Relaxed structures: Pnma La2TiO5(100) on F-43m SiGe(110)

1 cell of La2TiO5(100) on 2 of SiGe(110), with [010] along [1-10]; the film is strained by −0.2% and −2.8% in the plane and +1.5% along its normal. The learned potential PET-MAD placed the film on the substrate, for up to three pairs of terminations. DFT then relaxed up to 6 Å on each side of the interface, with the rest of the substrate held and the rest of the film rigid, and the same atoms of each slab alone.

The interface (24 Ge, 4 H, 16 La, 40 O, 24 Si and 8 Ti atoms), relaxed in r2SCAN+rVV10:
116
Lattice="3.9106 0 0 0 11.061 0 0 0 60.48" pbc="T T F"
H 0.014 0.519 7.39
H 1.962 3.64 7.36
H 0.014 6.05 7.39
H 1.962 9.171 7.36
Si 0.007 1.399 8.597
Ge 1.963 2.748 8.612
Si 0.007 6.929 8.597
Ge 1.963 8.278 8.612
Ge 0.007 0.002 10.532
Si 1.961 4.153 10.531
Ge 0.007 5.533 10.532
Si 1.961 9.684 10.531
Si 0.003 1.384 12.485
Ge 1.959 2.766 12.487
Si 0.003 6.914 12.485
Ge 1.959 8.297 12.487
Ge 0 0 14.441
Si 1.955 4.148 14.441
Ge 0 5.53 14.441
Si 1.955 9.678 14.441
Si 0 1.383 16.396
Ge 1.955 2.765 16.396
Si 0 6.913 16.396
Ge 1.955 8.296 16.396
Ge 0 0 18.351
Si 1.955 4.148 18.351
Ge 0 5.53 18.351
Si 1.955 9.678 18.351
Si 0 1.383 20.307
Ge 1.955 2.765 20.307
Si 0 6.913 20.307
Ge 1.955 8.296 20.307
Ge 0 0 22.262
Si 1.955 4.148 22.262
Ge 0 5.53 22.262
Si 1.955 9.678 22.262
Si 0 1.383 24.217
Ge 1.955 2.765 24.217
Si 0 6.913 24.217
Ge 1.955 8.296 24.217
Ge 3.909 0.004 26.185
Si 1.954 4.168 26.172
Ge 3.909 5.536 26.176
Si 1.954 9.667 26.171
Si 3.909 1.438 28.109
Ge 1.953 2.795 28.129
Ge 1.954 8.227 28.097
Si 3.909 6.831 28.193
Si 1.954 9.842 29.83
Ge 3.909 0.185 30.093
Si 1.95 4.106 30.147
Ge 3.906 5.532 30.249
O 1.954 9.102 31.349
O 1.945 3.19 31.594
La 1.952 7.074 32.28
La 1.953 0.029 32.693
Ti 1.938 3.475 33.378
O 3.906 7.365 33.616
O 3.906 3.484 33.912
O 1.952 5.24 33.905
O 3.907 10.806 34.042
O 1.951 9.041 34.201
O 1.952 1.841 34.33
Ti 0.003 8.966 34.579
La 3.905 5.568 35.34
La 3.906 1.672 35.707
O 3.908 8.505 36.31
O 1.95 6.012 36.741
O 3.906 3.705 36.883
O 1.951 1.155 37.217
La 1.952 8.069 37.848
La 1.95 4.188 38.287
Ti 1.952 0.763 38.964
O 3.906 7.882 39.201
O 3.908 0.722 39.444
O 1.952 10.021 39.39
O 1.952 6.251 39.717
O 3.907 4.489 39.774
O 1.952 2.351 39.963
Ti 3.907 6.293 40.197
La 3.907 9.718 40.876
La 3.907 2.54 41.316
O 3.907 6.692 41.943
O 1.951 9.251 42.281
O 3.908 0.485 42.46
O 1.952 3.045 42.8
La 1.951 7.196 43.426
La 1.953 0.015 43.867
Ti 1.951 3.438 44.548
O 3.907 7.382 44.775
O 3.905 3.48 45.031
O 1.951 5.242 44.966
O 1.951 9.012 45.293
O 3.907 10.773 45.356
O 1.952 1.85 45.546
Ti 3.907 8.969 45.776
La 3.907 5.547 46.456
La 3.907 1.662 46.896
O 3.906 8.571 47.523
O 1.952 6.014 47.863
O 0.001 3.7 48.081
O 1.927 0.855 48.347
La 1.962 8.109 49.007
La 1.96 4.292 49.531
Ti 1.9 0.653 50.11
O 0.011 8.014 50.301
O 3.858 0.68 50.494
O 1.969 6.329 50.771
O 1.944 9.953 50.76
O 1.937 2.338 51.016
O 0.017 4.485 51.135
Ti 0.019 6.442 51.371
La 0.022 9.691 52.118
La 0.011 2.341 52.3
O 0.029 7.229 52.886
O 0.965 0.497 53.072

The strained slab of Pnma La2TiO5(100) alone (16 La, 40 O and 8 Ti atoms), relaxed in r2SCAN+rVV10:
64
Lattice="3.9106 0 0 0 11.061 0 0 0 34.56" pbc="T T F"
O 2 2.305 6.782
O 3.355 9.224 6.826
La 1.967 7.483 7.442
La 1.981 0.03 7.609
Ti 1.986 3.253 8.237
O 1.971 5.231 8.418
O 0.012 3.379 8.816
O 3.891 7.382 8.771
O 3.899 10.898 8.997
O 1.893 9.095 9.21
O 1.962 1.752 9.362
Ti 3.862 9.11 9.581
La 0.009 5.41 10.103
La 0.004 1.629 10.692
O 3.876 8.916 11.342
O 1.957 6.029 11.523
O 3.907 3.708 11.816
O 1.95 1.167 12.116
La 1.951 8.081 12.748
La 1.949 4.2 13.186
Ti 1.952 0.775 13.864
O 3.905 7.895 14.1
O 3.908 0.735 14.343
O 1.952 10.034 14.29
O 1.952 6.263 14.617
O 3.906 4.502 14.674
O 1.951 2.363 14.862
Ti 3.906 6.306 15.097
La 3.906 9.73 15.775
La 3.906 2.553 16.215
O 3.907 6.705 16.842
O 1.951 9.263 17.18
O 3.908 0.497 17.36
O 1.952 3.057 17.7
La 1.95 7.208 18.326
La 1.952 0.027 18.766
Ti 1.95 3.451 19.447
O 3.907 7.395 19.675
O 3.905 3.493 19.93
O 1.95 5.255 19.866
O 1.95 9.024 20.193
O 3.906 10.786 20.255
O 1.951 1.863 20.445
Ti 3.906 8.982 20.676
La 3.906 5.559 21.355
La 3.906 1.674 21.795
O 3.906 8.584 22.422
O 1.951 6.026 22.763
O 0 3.713 22.98
O 1.926 0.868 23.247
La 1.962 8.122 23.906
La 1.96 4.304 24.43
Ti 1.899 0.666 25.009
O 0.011 8.026 25.2
O 3.857 0.692 25.393
O 1.968 6.341 25.67
O 1.943 9.965 25.66
O 1.936 2.35 25.915
O 0.017 4.497 26.034
Ti 0.018 6.455 26.27
La 0.021 9.704 27.017
La 0.01 2.353 27.2
O 0.028 7.242 27.786
O 0.964 0.51 27.972
